Relaxed structures from a DFT study of interstitial H in amorphous InGaZnO4

They can include metastable forms and reference structures, such as a clean host or a free molecule. Learned potentials proposed many of the starting structures, and made any amorphous part.

A periodic cell (Ga24HIn24O96Zn24, charge -1), relaxed in HSE06:
169
Lattice="12.747 0 0 0 12.747 0 0 0 12.747" pbc="T T T"
O 2.622 4.34 0.024
In 8.695 1.844 0.123
O 6.804 2.937 0.072
In 7.038 10.15 0.141
O 9.903 3.509 0.234
O 6.792 5.721 0.305
O 10.453 6.986 0.301
O 8.248 12.297 0.25
O 3.865 6.925 0.361
Zn 5.091 2.036 0.481
Ga 9.992 11.531 0.546
O 6.015 8.355 0.576
O 9.045 9.64 0.648
O 11.307 0.095 0.668
In 3.371 11.592 0.658
In 0.24 3.201 0.765
O 1.565 12.612 1.096
O 1.019 6.697 1.15
Zn 3.873 8.686 1.339
O 12.619 10.294 1.416
O 3.998 0.795 1.506
Zn 6.997 7.109 1.672
Zn 3.388 4.043 1.781
Zn 6.741 4.249 1.767
Zn 10.164 4.011 2.047
Ga 10.359 6.975 2.116
Zn 12.469 12.2 2.135
O 8.211 1.703 2.172
O 1.81 2.938 2.192
O 5.093 3.252 2.151
Ga 2.213 1.117 2.346
O 11.652 2.751 2.321
O 7.035 10.394 2.335
O 3.891 10.433 2.431
O 9.665 11.471 2.497
In 7.806 12.469 2.469
O 11.271 5.519 2.662
O 8.567 7.289 2.706
In 8.96 9.431 2.823
O 8.345 4.395 2.898
O 10.917 8.518 2.915
In 1.507 6.863 3.145
O 3.438 7.792 3.06
Ga 12.396 9.565 3.07
Zn 5.093 1.577 3.238
O 6.199 6.069 3.195
Ga 5.483 10.646 3.312
O 0.602 0.834 3.412
O 3.022 5.176 3.417
O 5.934 12.452 3.598
Ga 4.476 6.409 3.701
O 1.082 8.814 3.938
O 11.991 11.135 3.94
O 3.237 1.505 3.981
Ga 11.96 2.162 4.031
In 8.424 2.557 4.106
Ga 8.014 5.862 4.165
Zn 3.041 9.506 4.341
In 2.327 3.429 4.548
O 8.38 0.287 4.568
In 10.079 11.733 4.636
In 11.432 5.282 4.721
O 5.203 9.532 4.72
O 6.449 2.047 4.821
O 10.271 3.351 4.765
O 8.943 9.862 4.834
O 0.511 6.341 4.906
Zn 0.399 12.36 4.91
O 0.298 3.433 5.004
O 9.668 6.365 4.968
O 11.211 0.82 5.059
O 2.3 11.529 5.087
Ga 6.653 0.22 5.38
Ga 3.211 0.333 5.426
O 7.573 4.537 5.51
O 4.568 6.854 5.459
O 3.96 3.649 5.818
Zn 5.863 3.606 5.834
O 7.389 7.219 5.867
Ga 5.796 8.213 5.863
In 9.476 8.178 6.034
O 4.858 12.66 6.04
In 0.582 8.05 6.132
O 11.453 8.903 6.072
O 2.552 8.98 6.317
O 2.272 1.412 6.585
Zn 3.757 5.559 6.599
Zn 9.671 3.822 6.653
Zn 1.733 10.803 6.833
O 10.151 11.662 6.764
O 0.075 12.233 6.835
O 11.454 4.916 6.871
Ga 0.233 3.853 7.021
O 1.949 4.543 7.043
Ga 7.317 5.687 7.098
O 7.125 12.244 7.092
In 10.964 0.838 7.234
Zn 11.764 10.492 7.157
O 5.626 4.954 7.41
H 0.609 9.712 7.477
O 9.383 2.107 7.572
O 12.572 2.161 7.618
O 5.56 8.811 7.573
Ga 8.59 11.318 7.684
In 3.203 2.894 7.83
O 8.381 9.486 7.81
Ga 1.125 0.656 7.918
O 10.128 7.201 7.977
In 5.213 12.369 8.048
O 8.651 4.755 8.053
In 3.602 8.918 8.141
O 3.443 6.815 8.227
O 0.337 7.189 8.282
O 4.759 1.657 8.397
O 2.228 11.919 8.388
Ga 11.596 5.992 8.499
O 7.029 6.784 8.809
Zn 9.94 8.936 8.894
O 0.158 4.497 8.988
In 1.814 5.748 9.085
O 11.529 9.99 9.096
In 5.102 5.932 9.208
O 4.611 10.718 9.165
O 11.863 0.353 9.313
O 1.811 1.82 9.3
In 6.845 8.871 9.307
O 9.271 11.754 9.332
In 8.781 2.842 9.438
O 3.437 4.352 9.376
In 8.924 6.289 9.598
Zn 0.236 8.671 9.665
O 2.191 9.352 9.695
In 12.568 2.471 9.877
Ga 5.565 1.904 10.032
O 6.736 3.257 9.954
Ga 11.068 11.585 10.01
O 6.098 0.129 10.087
Ga 2.092 11.201 10.078
O 10.708 3.149 10.212
O 10.909 5.99 10.262
O 8.854 8.274 10.424
O 5.075 7.854 10.56
Zn 8.017 12.299 10.701
O 6.899 10.413 10.757
Ga 5.161 11.418 10.832
O 8.635 1.357 10.908
Zn 2.537 1.289 11.047
O 8.634 4.756 10.97
O 2.038 6.709 10.966
O 5.322 5.222 11.147
O 0.568 11.306 11.118
Zn 3.71 4.034 11.239
Zn 3.18 8.372 11.173
O 3.269 12.171 11.164
O 4.293 2.163 11.4
Ga 10.559 4.471 11.496
O 12.366 8.4 11.528
Ga 6.958 4.33 11.595
O 10.528 10.851 11.622
O 0.723 1.898 11.836
In 10.257 8.735 11.916
Ga 5.472 6.873 12.19
Zn 0.142 0.047 12.298
O 12.309 4.679 12.267
Zn 12.302 6.624 12.45
Zn 0.685 9.784 12.524
Ga 2.271 6.133 12.69
O 2.706 9.592 12.668
O 5.301 11.3 12.655

A periodic cell (Ga24HIn24O96Zn24, charge +1), relaxed in r2SCAN:
169
Lattice="12.747 0 0 0 12.747 0 0 0 12.747" pbc="T T T"
O 2.622 4.335 0.023
In 8.771 1.776 0.07
O 6.862 2.88 0.053
O 9.935 3.487 0.204
O 3.802 6.997 0.241
In 7.027 10.131 0.158
O 8.265 12.25 0.212
O 6.779 5.704 0.327
O 10.438 6.854 0.298
Zn 5.131 2.02 0.481
O 5.98 8.335 0.593
Ga 10.006 11.476 0.584
O 11.266 0.107 0.667
O 8.999 9.55 0.693
In 3.336 11.622 0.653
In 0.261 3.26 0.792
O 0.983 6.661 1.122
O 1.524 12.655 1.077
Zn 3.886 8.715 1.296
O 12.616 10.321 1.444
O 3.984 0.813 1.489
Zn 6.989 7.102 1.685
Zn 3.42 4.05 1.773
Zn 6.776 4.228 1.771
Zn 10.149 3.981 2.025
O 8.273 1.68 2.14
O 5.123 3.256 2.134
Ga 10.376 6.928 2.123
Zn 12.467 12.223 2.138
O 1.82 2.979 2.232
Ga 2.217 1.145 2.338
O 11.647 2.729 2.306
O 7.016 10.38 2.368
O 3.854 10.464 2.427
O 9.665 11.431 2.499
In 7.801 12.458 2.456
O 11.294 5.466 2.652
O 8.575 7.245 2.717
O 8.364 4.393 2.903
O 10.941 8.478 2.92
In 8.948 9.385 2.85
O 3.443 7.81 2.988
In 1.521 6.85 3.106
Ga 12.403 9.554 3.089
Zn 5.117 1.595 3.227
O 6.202 6.074 3.22
Ga 5.457 10.674 3.321
O 0.621 0.83 3.417
O 3.041 5.196 3.398
O 5.928 12.477 3.597
Ga 4.477 6.446 3.69
O 3.264 1.53 3.962
Ga 11.98 2.154 4.011
O 1.113 8.81 3.963
O 12.004 11.119 3.972
In 8.44 2.538 4.081
Ga 8.021 5.888 4.174
Zn 2.976 9.62 4.17
In 2.326 3.458 4.539
O 8.398 0.275 4.574
In 10.079 11.706 4.633
In 11.432 5.236 4.715
O 5.082 9.58 4.732
O 6.465 2.05 4.818
O 10.293 3.302 4.774
O 0.529 6.285 4.873
O 8.978 9.845 4.864
Zn 0.404 12.354 4.923
O 0.289 3.399 5.037
O 9.689 6.373 5.006
O 2.318 11.543 5.048
O 11.283 0.779 5.053
Ga 6.673 0.223 5.397
Ga 3.26 0.347 5.379
O 4.468 6.944 5.448
O 7.619 4.546 5.527
Zn 5.896 3.618 5.81
O 3.99 3.67 5.793
O 7.349 7.238 5.829
Ga 5.755 8.256 5.846
O 4.881 12.651 6.048
In 0.556 7.942 6.125
In 9.485 8.187 6.091
O 11.54 8.985 6.131
O 2.3 1.428 6.547
Zn 9.584 3.891 6.598
Zn 3.779 5.567 6.56
O 2.227 9.114 6.63
O 10.143 11.734 6.795
O 11.442 4.895 6.88
Zn 1.801 10.932 6.853
O 0.121 12.152 6.934
Ga 0.217 3.811 7.028
O 1.943 4.511 7.024
In 10.884 0.944 7.126
Ga 7.298 5.729 7.09
O 7.156 12.25 7.13
Zn 11.707 10.554 7.164
O 5.62 4.955 7.387
O 9.298 2.151 7.52
O 5.533 8.88 7.552
O 12.547 2.089 7.693
Ga 8.603 11.3 7.732
In 3.275 2.928 7.801
O 8.403 9.453 7.765
Ga 1.212 0.726 7.889
O 10.154 7.253 7.99
O 8.641 4.796 8.058
In 5.232 12.347 8.065
O 3.45 6.82 8.182
In 3.597 8.927 8.233
O 0.334 7.187 8.254
O 4.764 1.637 8.412
O 2.239 11.967 8.434
Ga 11.578 5.997 8.489
O 7.013 6.81 8.775
Zn 9.956 9.016 8.944
O 0.165 4.518 8.968
In 1.836 5.751 9.043
O 11.684 9.954 9.051
In 5.101 5.931 9.204
O 4.586 10.719 9.21
O 1.811 1.85 9.319
In 6.831 8.889 9.293
In 8.761 2.903 9.409
O 3.453 4.356 9.382
O 9.341 11.467 9.42
In 8.915 6.323 9.588
O 11.428 0.49 9.711
Zn 0.273 8.541 9.736
O 2.137 9.372 9.748
Ga 5.571 1.882 10.049
In 12.65 2.652 9.986
O 6.746 3.236 9.978
O 6.139 0.118 10.12
H 10.578 0.862 10.069
O 10.711 3.211 10.149
Ga 2.054 11.212 10.116
Ga 11.232 11.402 10.172
O 10.918 6.036 10.268
O 8.831 8.292 10.415
O 5.053 7.86 10.529
Zn 8.072 12.228 10.697
O 8.859 1.263 10.806
O 6.888 10.404 10.77
O 1.956 6.732 10.924
Ga 5.168 11.415 10.862
O 8.629 4.777 10.966
O 0.424 11.4 11.025
Zn 2.548 1.305 11.071
Zn 3.721 4.022 11.246
O 5.33 5.215 11.151
Zn 3.165 8.367 11.217
O 3.225 12.182 11.191
O 4.305 2.157 11.415
Ga 10.537 4.499 11.487
Ga 6.965 4.323 11.621
O 12.349 8.385 11.567
O 10.577 10.705 11.732
O 0.758 1.935 11.86
In 10.2 8.625 11.968
O 12.351 4.642 12.162
Ga 5.467 6.867 12.177
Zn 0.113 0.118 12.319
Zn 12.303 6.582 12.405
Ga 2.232 6.121 12.642
Zn 0.637 9.751 12.561
O 2.639 9.636 12.662
O 5.282 11.288 12.684

A periodic cell (Ga24HIn24O96Zn24, charge +1), relaxed in HSE06:
169
Lattice="12.747 0 0 0 12.747 0 0 0 12.747" pbc="T T T"
In 8.71 1.806 0.069
O 6.834 2.897 0.053
O 2.608 4.32 0.052
In 6.998 10.11 0.135
O 9.882 3.496 0.185
O 8.265 12.255 0.193
O 6.769 5.706 0.324
O 3.818 6.922 0.34
O 10.446 6.854 0.314
Zn 5.101 2.035 0.484
O 5.96 8.33 0.597
Ga 9.996 11.51 0.571
In 3.346 11.601 0.629
O 11.312 0.058 0.688
In 0.357 3.285 0.736
O 8.933 9.496 0.672
O 1.582 12.69 0.998
O 0.982 6.605 1.179
Zn 3.881 8.689 1.311
O 4.037 0.781 1.523
O 0.029 10.256 1.472
Zn 6.977 7.099 1.687
Zn 3.391 4.053 1.844
Zn 6.761 4.239 1.771
Zn 10.175 3.973 1.987
Zn 12.59 12.146 2.042
O 8.253 1.643 2.122
O 5.112 3.262 2.132
Ga 10.366 6.913 2.136
O 11.703 2.741 2.226
O 1.815 2.949 2.213
Ga 2.288 1.149 2.301
O 7.001 10.387 2.353
O 3.866 10.454 2.415
In 7.793 12.431 2.445
O 9.643 11.397 2.461
O 11.25 5.447 2.689
O 8.568 7.231 2.72
In 8.929 9.368 2.812
O 8.357 4.362 2.914
O 10.93 8.483 2.873
O 3.426 7.788 3.023
Ga 12.416 9.507 3.082
O 6.199 6.082 3.234
In 1.517 6.817 3.158
Zn 5.132 1.622 3.255
Ga 5.454 10.686 3.32
O 0.719 0.743 3.362
O 3.035 5.174 3.493
O 5.946 12.478 3.611
Ga 4.478 6.443 3.727
Ga 12.166 2.076 3.838
O 12.007 11.071 3.942
O 3.278 1.584 3.988
In 8.47 2.491 4.036
O 1.105 8.775 3.998
Zn 2.981 9.609 4.145
Ga 8.029 5.865 4.16
O 8.422 0.252 4.556
In 10.098 11.661 4.573
In 2.343 3.479 4.716
In 11.407 5.167 4.732
O 5.095 9.591 4.73
O 11.281 0.783 4.827
O 6.52 2.064 4.823
O 9.007 9.825 4.821
Zn 0.466 12.257 4.844
O 10.199 3.281 4.889
O 0.467 6.286 4.893
O 0.257 3.345 4.982
O 9.683 6.359 5.007
O 2.398 11.524 5.027
Ga 6.7 0.234 5.392
Ga 3.282 0.36 5.369
O 4.508 6.947 5.477
O 7.575 4.641 5.572
Zn 5.948 3.612 5.866
O 4.059 3.663 5.897
O 7.369 7.319 5.89
Ga 5.764 8.291 5.858
In 0.521 7.949 6.133
In 9.498 8.188 6.066
O 4.905 12.703 6.056
O 11.525 9.012 6.186
O 2.287 1.413 6.534
Zn 9.437 4 6.586
Zn 3.856 5.566 6.618
O 2.201 9.09 6.659
O 10.157 11.872 6.737
In 10.727 1.185 6.751
Zn 1.833 10.925 6.829
O 0.171 12.116 6.8
O 1.901 4.374 6.903
O 11.423 4.87 6.892
Ga 0.168 3.763 7.048
Ga 7.273 5.822 7.129
O 7.179 12.276 7.127
Zn 11.681 10.644 7.153
O 9.176 2.209 7.494
O 5.636 5.016 7.474
O 5.521 8.882 7.574
O 12.429 2.019 7.653
Ga 8.669 11.39 7.733
Ga 1.14 0.696 7.824
In 3.232 2.896 7.841
O 8.457 9.544 7.77
O 10.144 7.246 7.964
O 8.594 4.857 8.098
In 5.268 12.375 8.056
O 3.413 6.804 8.203
In 3.587 8.916 8.229
O 0.319 7.166 8.27
O 2.146 11.954 8.439
O 4.733 1.628 8.453
Ga 11.56 5.983 8.472
O 7.01 6.876 8.836
O 0.19 4.478 8.943
Zn 10.006 8.996 8.901
O 11.682 10.009 9.042
In 1.808 5.759 9.092
In 6.894 8.94 9.243
O 4.565 10.764 9.167
O 1.744 1.824 9.26
In 5.085 5.985 9.252
In 8.759 2.915 9.415
O 3.394 4.358 9.38
O 9.391 11.592 9.418
In 8.915 6.347 9.609
Zn 0.254 8.569 9.723
O 2.146 9.353 9.738
In 12.62 2.621 9.979
O 6.756 3.223 9.994
O 6.152 0.123 10.121
Ga 5.572 1.884 10.065
O 10.703 3.235 10.12
Ga 2.056 11.195 10.107
O 11.518 0.515 10.197
O 10.912 6.017 10.241
Ga 11.209 11.403 10.215
H 10.621 0.892 10.378
O 8.891 8.319 10.392
O 4.999 7.828 10.569
O 6.878 10.394 10.74
Zn 8.074 12.263 10.703
O 8.848 1.306 10.831
Ga 5.161 11.418 10.828
Zn 2.545 1.287 11.012
O 8.617 4.802 10.97
O 1.962 6.705 10.975
O 0.461 11.325 11.065
Zn 3.696 4.023 11.25
O 5.313 5.198 11.157
Zn 3.15 8.354 11.215
O 3.236 12.173 11.163
O 4.288 2.159 11.408
Ga 10.526 4.497 11.479
Ga 6.959 4.331 11.617
O 12.339 8.371 11.556
O 0.796 1.973 11.823
O 10.568 10.674 11.765
In 10.194 8.611 11.988
Zn 0.056 0.171 12.21
O 12.323 4.648 12.169
Ga 5.438 6.85 12.202
Zn 12.31 6.586 12.428
Zn 0.655 9.762 12.513
O 5.284 11.282 12.646
Ga 2.24 6.11 12.694
O 2.677 9.606 12.66

A periodic cell (Ga24HIn24O96Zn24, charge +1), relaxed in r2SCAN:
169
Lattice="12.747 0 0 0 12.747 0 0 0 12.747" pbc="T T T"
O 2.617 4.342 0.028
In 8.696 1.806 0.107
O 6.81 2.944 0.091
O 9.963 3.449 0.203
O 3.802 7.029 0.228
In 7.063 10.159 0.154
O 8.274 12.269 0.242
O 6.786 5.742 0.322
O 10.426 6.923 0.287
Zn 5.101 2.043 0.493
O 6.003 8.365 0.589
Ga 10.024 11.493 0.557
O 11.293 0.102 0.685
O 9.063 9.611 0.684
In 3.36 11.623 0.653
In 0.189 3.199 0.799
O 0.99 6.697 1.118
O 1.529 12.611 1.12
Zn 3.899 8.725 1.303
O 12.55 10.278 1.42
O 3.978 0.817 1.502
Zn 6.998 7.131 1.688
Zn 3.391 4.032 1.766
Zn 6.728 4.265 1.793
Zn 10.124 3.979 2.022
Ga 10.367 6.943 2.103
O 8.208 1.692 2.16
O 1.792 2.953 2.223
O 5.093 3.26 2.173
Zn 12.452 12.188 2.154
Ga 2.206 1.122 2.36
O 11.603 2.716 2.364
O 7.042 10.371 2.369
O 3.882 10.458 2.423
O 9.68 11.452 2.515
In 7.811 12.453 2.462
O 11.273 5.466 2.618
O 8.577 7.258 2.735
O 8.35 4.395 2.902
In 8.978 9.404 2.853
O 3.467 7.809 2.995
O 10.941 8.448 2.977
In 1.543 6.866 3.094
Ga 12.402 9.533 3.085
Zn 5.093 1.581 3.231
O 6.205 6.067 3.205
Ga 5.479 10.653 3.322
O 0.604 0.819 3.439
O 3.037 5.191 3.386
O 5.928 12.465 3.593
Ga 4.479 6.428 3.692
O 3.245 1.505 3.99
O 1.126 8.812 3.953
O 12.012 11.11 3.954
Ga 11.971 2.116 4.059
In 8.416 2.544 4.082
Ga 8.012 5.882 4.171
Zn 2.989 9.632 4.168
In 2.316 3.454 4.511
O 8.39 0.282 4.586
In 10.094 11.725 4.636
In 11.477 5.221 4.665
O 5.115 9.554 4.73
O 6.448 2.049 4.84
O 10.25 3.303 4.828
O 0.557 6.275 4.851
O 8.988 9.831 4.876
Zn 0.453 12.308 4.905
O 0.274 3.428 5.004
O 9.686 6.289 5.038
O 2.378 11.493 5.025
O 11.265 0.778 5.128
Ga 6.651 0.217 5.377
Ga 3.25 0.328 5.423
O 7.593 4.538 5.533
O 4.488 6.898 5.455
O 3.945 3.631 5.808
Zn 5.853 3.598 5.841
O 7.368 7.222 5.835
Ga 5.76 8.227 5.847
In 0.589 7.906 6.134
In 9.506 8.153 6.063
O 11.551 8.909 6.118
O 4.893 12.603 6.058
Zn 9.569 4.077 6.503
O 2.247 1.313 6.619
Zn 3.746 5.541 6.574
O 2.263 9.067 6.63
Zn 1.863 10.896 6.846
O 10.156 11.661 6.767
O 0.177 12.024 6.836
O 11.452 4.934 6.857
Ga 0.212 3.835 7.01
O 1.931 4.532 7.036
Ga 7.282 5.715 7.104
Zn 11.734 10.483 7.141
O 7.234 12.412 7.165
In 10.999 0.789 7.265
H 8.459 1.34 7.35
O 5.612 4.939 7.379
O 9.196 1.937 7.585
O 12.548 2.137 7.603
O 5.548 8.833 7.556
Ga 8.62 11.315 7.74
In 3.186 2.86 7.812
O 8.392 9.491 7.832
Ga 1.092 0.603 8.006
O 10.122 7.214 7.984
O 8.643 4.71 8.062
In 5.245 12.371 8.082
O 3.45 6.792 8.208
O 0.333 7.173 8.267
In 3.618 8.898 8.252
O 4.78 1.665 8.383
Ga 11.588 5.977 8.498
O 2.24 11.903 8.466
O 7.026 6.77 8.783
Zn 9.977 8.971 8.926
O 0.141 4.483 8.979
O 11.662 9.936 9.044
In 1.823 5.713 9.065
O 11.981 0.309 9.238
In 5.097 5.885 9.208
O 4.654 10.696 9.205
O 1.81 1.832 9.317
In 6.823 8.887 9.316
O 9.414 11.738 9.348
O 3.447 4.321 9.376
In 8.707 2.937 9.501
In 8.915 6.311 9.612
Zn 0.28 8.55 9.732
O 2.161 9.344 9.761
In 12.591 2.514 9.912
Ga 5.548 1.911 10.044
O 6.662 3.321 9.961
O 6.108 0.141 10.099
O 10.685 3.156 10.134
Ga 11.273 11.515 10.061
Ga 2.066 11.181 10.152
O 10.907 5.996 10.264
O 8.845 8.291 10.417
O 5.088 7.885 10.523
Zn 8.097 12.258 10.686
O 6.954 10.452 10.767
O 8.592 1.359 10.87
O 1.964 6.718 10.927
Ga 5.188 11.429 10.861
O 8.621 4.75 10.98
Zn 2.531 1.3 11.07
O 0.468 11.332 11.103
Zn 3.693 4.019 11.244
O 5.287 5.245 11.178
Zn 3.17 8.356 11.232
O 3.246 12.181 11.196
O 4.286 2.156 11.421
Ga 10.565 4.458 11.477
Ga 6.926 4.357 11.636
O 12.358 8.381 11.559
O 10.545 10.811 11.623
O 0.716 1.902 11.854
In 10.246 8.703 11.935
O 12.329 4.649 12.212
Ga 5.475 6.902 12.176
Zn 0.143 0.07 12.343
Zn 12.288 6.589 12.433
Ga 2.233 6.125 12.648
Zn 0.658 9.758 12.559
O 2.658 9.643 12.671
O 5.308 11.298 12.681

A periodic cell (Ga24HIn24O96Zn24, charge +1), relaxed in HSE06:
169
Lattice="12.747 0 0 0 12.747 0 0 0 12.747" pbc="T T T"
O 2.668 4.359 0.026
In 8.673 1.819 0.107
O 6.802 2.95 0.085
In 7.054 10.159 0.15
O 9.938 3.451 0.203
O 3.801 7.053 0.185
O 8.27 12.276 0.246
O 6.769 5.738 0.317
O 10.429 6.954 0.304
Zn 5.084 2.047 0.49
Ga 10.012 11.504 0.549
O 6.015 8.362 0.581
In 3.367 11.622 0.65
O 11.305 0.079 0.692
O 9.053 9.625 0.675
In 0.178 3.179 0.791
O 1.011 6.675 1.134
O 1.548 12.615 1.112
Zn 3.905 8.726 1.295
O 12.598 10.265 1.446
O 3.984 0.805 1.518
Zn 6.996 7.118 1.686
Zn 3.372 4.03 1.788
Zn 6.721 4.256 1.785
Zn 10.123 3.981 2.019
Ga 10.357 6.954 2.116
Zn 12.47 12.168 2.148
O 8.203 1.682 2.156
O 1.778 2.941 2.193
O 5.084 3.252 2.164
Ga 2.209 1.127 2.355
O 11.606 2.719 2.36
O 7.045 10.379 2.364
O 3.9 10.458 2.422
O 9.674 11.45 2.514
In 7.818 12.449 2.463
O 11.247 5.475 2.631
O 8.572 7.27 2.74
In 8.979 9.413 2.845
O 8.336 4.386 2.909
O 3.469 7.787 2.978
O 10.936 8.462 2.971
In 1.55 6.867 3.104
Ga 12.404 9.528 3.1
Zn 5.088 1.58 3.235
O 6.201 6.072 3.214
Ga 5.492 10.654 3.328
O 0.61 0.81 3.431
O 3.033 5.181 3.419
O 5.943 12.463 3.598
Ga 4.478 6.426 3.705
O 3.235 1.525 3.999
Ga 11.992 2.108 4.042
O 1.136 8.808 3.953
O 12.005 11.103 3.962
In 8.428 2.531 4.068
Zn 2.986 9.652 4.134
Ga 8.006 5.875 4.169
O 8.396 0.278 4.575
In 2.326 3.459 4.556
In 10.094 11.724 4.63
In 11.476 5.215 4.661
O 5.123 9.552 4.729
O 6.473 2.057 4.84
O 10.233 3.311 4.824
O 0.536 6.296 4.843
O 9.011 9.821 4.866
Zn 0.453 12.302 4.898
O 0.282 3.423 4.992
O 9.681 6.28 5.04
O 2.39 11.506 5.029
O 11.26 0.787 5.112
Ga 6.662 0.229 5.372
Ga 3.255 0.342 5.429
O 7.585 4.564 5.547
O 4.489 6.9 5.461
O 3.959 3.622 5.837
Zn 5.867 3.6 5.855
O 7.369 7.239 5.851
Ga 5.757 8.23 5.857
In 9.516 8.145 6.047
In 0.583 7.9 6.147
O 11.554 8.898 6.133
O 4.901 12.632 6.061
Zn 9.554 4.128 6.481
O 2.25 1.31 6.631
Zn 3.762 5.54 6.594
O 2.228 9.066 6.673
O 11.46 4.934 6.847
Zn 1.864 10.906 6.841
O 10.149 11.674 6.758
O 0.171 12.024 6.823
Ga 0.209 3.83 7.011
O 1.929 4.508 7.018
Ga 7.284 5.735 7.115
Zn 11.72 10.49 7.139
In 10.997 0.797 7.242
O 7.236 12.413 7.158
H 8.465 1.319 7.383
O 5.617 4.965 7.397
O 9.199 1.916 7.609
O 12.54 2.132 7.594
O 5.532 8.817 7.571
Ga 8.622 11.321 7.739
In 3.179 2.852 7.827
O 8.384 9.504 7.838
Ga 1.077 0.596 8.005
O 10.117 7.206 7.972
O 8.641 4.713 8.066
In 5.261 12.385 8.075
O 3.437 6.793 8.221
O 0.329 7.16 8.271
In 3.608 8.896 8.257
O 4.767 1.658 8.402
Ga 11.587 5.97 8.49
O 2.204 11.896 8.474
O 7.039 6.78 8.795
Zn 9.971 8.958 8.915
O 0.146 4.472 8.968
O 11.653 9.934 9.04
In 1.817 5.707 9.071
O 11.973 0.302 9.22
In 5.096 5.919 9.204
O 4.64 10.726 9.181
O 1.795 1.83 9.312
In 6.832 8.882 9.31
O 9.407 11.738 9.347
O 3.439 4.329 9.364
In 8.72 2.934 9.505
In 8.923 6.306 9.612
Zn 0.279 8.55 9.737
O 2.171 9.342 9.771
In 12.585 2.502 9.897
Ga 5.556 1.902 10.049
O 6.682 3.297 9.967
Ga 11.262 11.511 10.049
O 6.115 0.135 10.097
O 10.692 3.14 10.145
O 10.903 5.97 10.247
Ga 2.065 11.178 10.157
O 8.869 8.279 10.419
O 5.097 7.885 10.512
Zn 8.096 12.268 10.686
O 6.941 10.433 10.762
Ga 5.188 11.422 10.844
O 8.596 1.368 10.881
O 1.946 6.702 10.929
O 8.623 4.751 10.974
Zn 2.53 1.299 11.058
O 5.313 5.255 11.149
O 0.469 11.33 11.101
Zn 3.723 4.03 11.23
Zn 3.163 8.345 11.239
O 3.243 12.18 11.194
O 4.287 2.159 11.414
Ga 10.567 4.446 11.477
Ga 6.933 4.355 11.625
O 12.35 8.383 11.566
O 10.545 10.816 11.622
O 0.7 1.905 11.843
In 10.245 8.714 11.939
O 12.311 4.649 12.244
Ga 5.483 6.908 12.163
Zn 0.148 0.068 12.342
Zn 12.284 6.595 12.466
Ga 2.241 6.12 12.647
Zn 0.659 9.763 12.559
O 2.665 9.654 12.674
O 5.302 11.287 12.662
